Relaxed structures: I4/mcm CuAl2(211) on Fm-3m Au(111)

3 cells of CuAl2(211) on 15 of Au(111), with [01-1] along [2-31]; the film is strained by +0.7% and −1.1% in the plane and +0.4% along its normal. The learned potential PET-MAD placed the film on the substrate, for up to three pairs of terminations. DFT then relaxed up to 6 Å on each side of the interface, with the rest of the substrate held and the rest of the film rigid, and the same atoms of each slab alone.

The interface (60 Al, 75 Au and 30 Cu atoms), relaxed in r2SCAN+rVV10:
165
Lattice="-1.4537 7.5535 0 -14.5368 0 0 0 0 35.84" pbc="T T F"
Au -14.535 1.676 7.037
Au -11.628 1.676 7.037
Au -8.721 1.676 7.037
Au -5.813 1.676 7.037
Au -2.906 1.676 7.037
Au -13.082 4.194 7.037
Au -10.174 4.194 7.037
Au -7.267 4.194 7.037
Au -4.36 4.194 7.037
Au -1.452 4.194 7.037
Au -14.535 6.712 7.037
Au -11.628 6.712 7.037
Au -8.721 6.712 7.037
Au -5.813 6.712 7.037
Au -2.906 6.712 7.037
Au -13.083 2.514 9.465
Au -10.176 2.514 9.465
Au -7.268 2.514 9.465
Au -4.361 2.514 9.465
Au -1.454 2.514 9.465
Au -14.537 5.032 9.465
Au -11.629 5.032 9.465
Au -8.722 5.032 9.465
Au -5.814 5.032 9.465
Au -2.907 5.032 9.465
Au -13.083 7.55 9.465
Au -10.176 7.55 9.465
Au -7.268 7.55 9.465
Au -4.361 7.55 9.465
Au -1.454 7.55 9.465
Au -13.083 0.839 11.836
Au -10.176 0.839 11.836
Au -7.268 0.839 11.836
Au -4.361 0.839 11.836
Au -1.454 0.839 11.836
Au -14.537 3.357 11.836
Au -11.629 3.357 11.836
Au -8.722 3.357 11.836
Au -5.815 3.357 11.836
Au -2.907 3.357 11.836
Au -13.083 5.875 11.836
Au -10.176 5.875 11.836
Au -7.268 5.875 11.836
Au -4.361 5.875 11.836
Au -1.454 5.875 11.836
Au -14.464 1.621 14.142
Au -8.729 1.69 14.123
Au -2.938 1.705 14.108
Au -11.63 1.712 14.179
Au -5.766 1.694 14.17
Au -10.198 4.244 14.185
Au -7.239 4.244 14.174
Au -14.506 6.643 14.23
Au -11.654 6.689 14.187
Au -8.726 6.731 14.191
Au -5.823 6.67 14.178
Au -2.881 6.666 14.201
Au -13.103 4.153 14.331
Au -1.464 4.198 14.264
Au -4.356 4.191 14.411
Au -2.981 0.064 16.408
Au -1.409 2.29 16.361
Au -7.242 2.583 16.379
Au -10.07 2.61 16.485
Au -8.734 0.063 16.556
Au -5.887 0.101 16.602
Au -11.555 0.174 16.56
Au -8.726 5.102 16.613
Au -15.852 7.446 16.621
Au -11.69 5.195 16.736
Au -13.139 2.493 16.848
Au -14.597 4.932 16.804
Au -4.282 2.525 16.939
Au -2.964 5.148 16.879
Au -5.831 5.225 16.902
Cu -11.306 3.393 18.533
Cu -1.622 3.51 18.498
Cu -6.362 3.358 18.57
Al -13.952 6.725 18.644
Al -8.996 6.789 18.631
Al -10.112 1.058 18.703
Al -4.278 6.727 18.702
Al -0.433 1.216 18.762
Al -8.876 3.734 18.839
Al -5.296 1.093 18.904
Al -13.742 3.823 19.059
Al -4.038 3.872 19.115
Cu -2.845 1.629 19.446
Al -11.552 5.649 19.407
Al -6.694 5.635 19.421
Al -1.885 5.741 19.369
Cu -12.534 1.612 19.499
Cu -7.704 1.63 19.532
Cu -10.338 7.442 20.637
Cu -15.189 7.474 20.659
Cu -5.499 7.479 20.703
Al -1.638 3.389 20.921
Al -6.481 3.34 20.99
Al -11.326 3.351 20.965
Al -9.06 5.245 21.152
Al -6.48 0.304 21.332
Al -11.277 0.351 21.26
Al -1.601 0.365 21.264
Al -13.885 5.337 21.262
Al -4.217 5.36 21.291
Al -8.991 2.247 21.64
Al -13.845 2.265 21.629
Al -4.113 2.258 21.641
Cu -6.642 5.745 21.916
Cu -11.452 5.755 21.918
Cu -1.771 5.766 21.9
Cu -12.619 4.009 23.043
Cu -7.789 4.007 23.044
Cu -2.921 4.016 23.039
Al -15.091 7.498 23.252
Al -10.245 7.494 23.254
Al -5.398 7.488 23.265
Al -11.344 1.851 23.574
Al -6.498 1.851 23.574
Al -1.653 1.851 23.574
Al -15.047 4.454 23.683
Al -10.202 4.454 23.683
Al -5.356 4.454 23.683
Al -12.755 6.362 23.973
Al -7.909 6.362 23.973
Al -3.064 6.362 23.973
Cu -13.786 2.287 24.189
Cu -8.94 2.287 24.189
Cu -4.095 2.287 24.189
Cu -10.11 0.559 25.373
Cu -5.264 0.559 25.373
Cu -0.419 0.559 25.373
Al -12.584 4.02 25.611
Al -7.739 4.02 25.611
Al -2.893 4.02 25.611
Al -15.147 5.97 25.869
Al -10.301 5.97 25.869
Al -5.456 5.97 25.869
Al -12.525 1.02 25.993
Al -7.68 1.02 25.993
Al -2.834 1.02 25.993
Al -15.059 2.908 26.282
Al -10.213 2.908 26.282
Al -5.367 2.908 26.282
Cu -12.741 6.359 26.511
Cu -7.895 6.359 26.511
Cu -3.05 6.359 26.511
Cu -13.928 4.627 27.771
Cu -9.083 4.627 27.771
Cu -4.237 4.627 27.771
Al -10.32 0.631 28.01
Al -5.475 0.631 28.01
Al -0.629 0.631 28.01
Al -11.506 5.042 28.233
Al -6.66 5.042 28.233
Al -1.814 5.042 28.233
Al -12.837 2.384 28.335
Al -7.992 2.384 28.335
Al -3.146 2.384 28.335
Al -14.217 7.019 28.42
Al -9.371 7.019 28.42
Al -4.525 7.019 28.42
Cu -10.453 2.903 28.783
Cu -5.608 2.903 28.783
Cu -0.762 2.903 28.783

The strained slab of I4/mcm CuAl2(211) alone (60 Al and 30 Cu atoms), relaxed in r2SCAN+rVV10:
90
Lattice="-1.4537 7.5535 0 -14.5368 0 0 0 0 24" pbc="T T F"
Cu -11.227 3.347 6.846
Cu -6.381 3.347 6.847
Cu -1.535 3.346 6.846
Al -13.677 6.77 7.211
Al -8.831 6.769 7.211
Al -3.985 6.769 7.211
Al -10.14 1.215 7.397
Al -5.295 1.214 7.397
Al -0.449 1.214 7.397
Al -13.698 3.834 7.356
Al -8.853 3.833 7.357
Al -4.007 3.834 7.356
Al -11.321 5.614 7.624
Al -6.475 5.613 7.624
Al -1.629 5.613 7.624
Cu -12.551 1.621 7.862
Cu -7.705 1.62 7.862
Cu -2.859 1.62 7.862
Cu -15.178 7.441 9.082
Cu -10.332 7.441 9.081
Cu -5.487 7.441 9.082
Al -11.371 3.331 9.339
Al -6.525 3.331 9.339
Al -1.679 3.331 9.339
Al -13.923 5.258 9.646
Al -9.078 5.259 9.647
Al -4.232 5.258 9.646
Al -11.312 0.306 9.772
Al -6.467 0.306 9.772
Al -1.621 0.306 9.772
Al -13.848 2.234 10.025
Al -9.003 2.234 10.025
Al -4.157 2.234 10.025
Cu -11.494 5.697 10.231
Cu -6.648 5.697 10.231
Cu -1.803 5.697 10.23
Cu -12.653 3.991 11.448
Cu -7.807 3.991 11.448
Cu -2.961 3.991 11.448
Al -15.144 7.452 11.65
Al -10.299 7.452 11.65
Al -5.453 7.452 11.651
Al -11.387 1.827 11.955
Al -6.541 1.827 11.955
Al -1.696 1.827 11.955
Al -15.09 4.43 12.064
Al -10.244 4.43 12.064
Al -5.399 4.43 12.064
Al -12.798 6.338 12.355
Al -7.952 6.338 12.355
Al -3.106 6.338 12.355
Cu -13.828 2.263 12.571
Cu -8.983 2.263 12.571
Cu -4.137 2.263 12.571
Cu -10.153 0.535 13.754
Cu -5.307 0.535 13.754
Cu -0.462 0.535 13.754
Al -12.627 3.996 13.993
Al -7.781 3.996 13.993
Al -2.936 3.996 13.993
Al -15.19 5.946 14.251
Al -10.344 5.946 14.251
Al -5.498 5.946 14.251
Al -12.568 0.996 14.374
Al -7.722 0.996 14.374
Al -2.877 0.996 14.374
Al -10.256 2.883 14.663
Al -5.41 2.883 14.663
Al -0.565 2.883 14.663
Cu -12.784 6.334 14.892
Cu -7.938 6.334 14.892
Cu -3.093 6.334 14.892
Cu -13.971 4.602 16.153
Cu -9.125 4.602 16.153
Cu -4.28 4.602 16.153
Al -10.363 0.607 16.391
Al -5.517 0.607 16.391
Al -0.672 0.607 16.391
Al -11.548 5.018 16.614
Al -6.703 5.018 16.614
Al -1.857 5.018 16.614
Al -12.88 2.36 16.716
Al -8.034 2.36 16.716
Al -3.189 2.36 16.716
Al -14.259 6.995 16.801
Al -9.414 6.995 16.801
Al -4.568 6.995 16.801
Cu -10.496 2.878 17.164
Cu -5.65 2.878 17.164
Cu -0.805 2.878 17.164
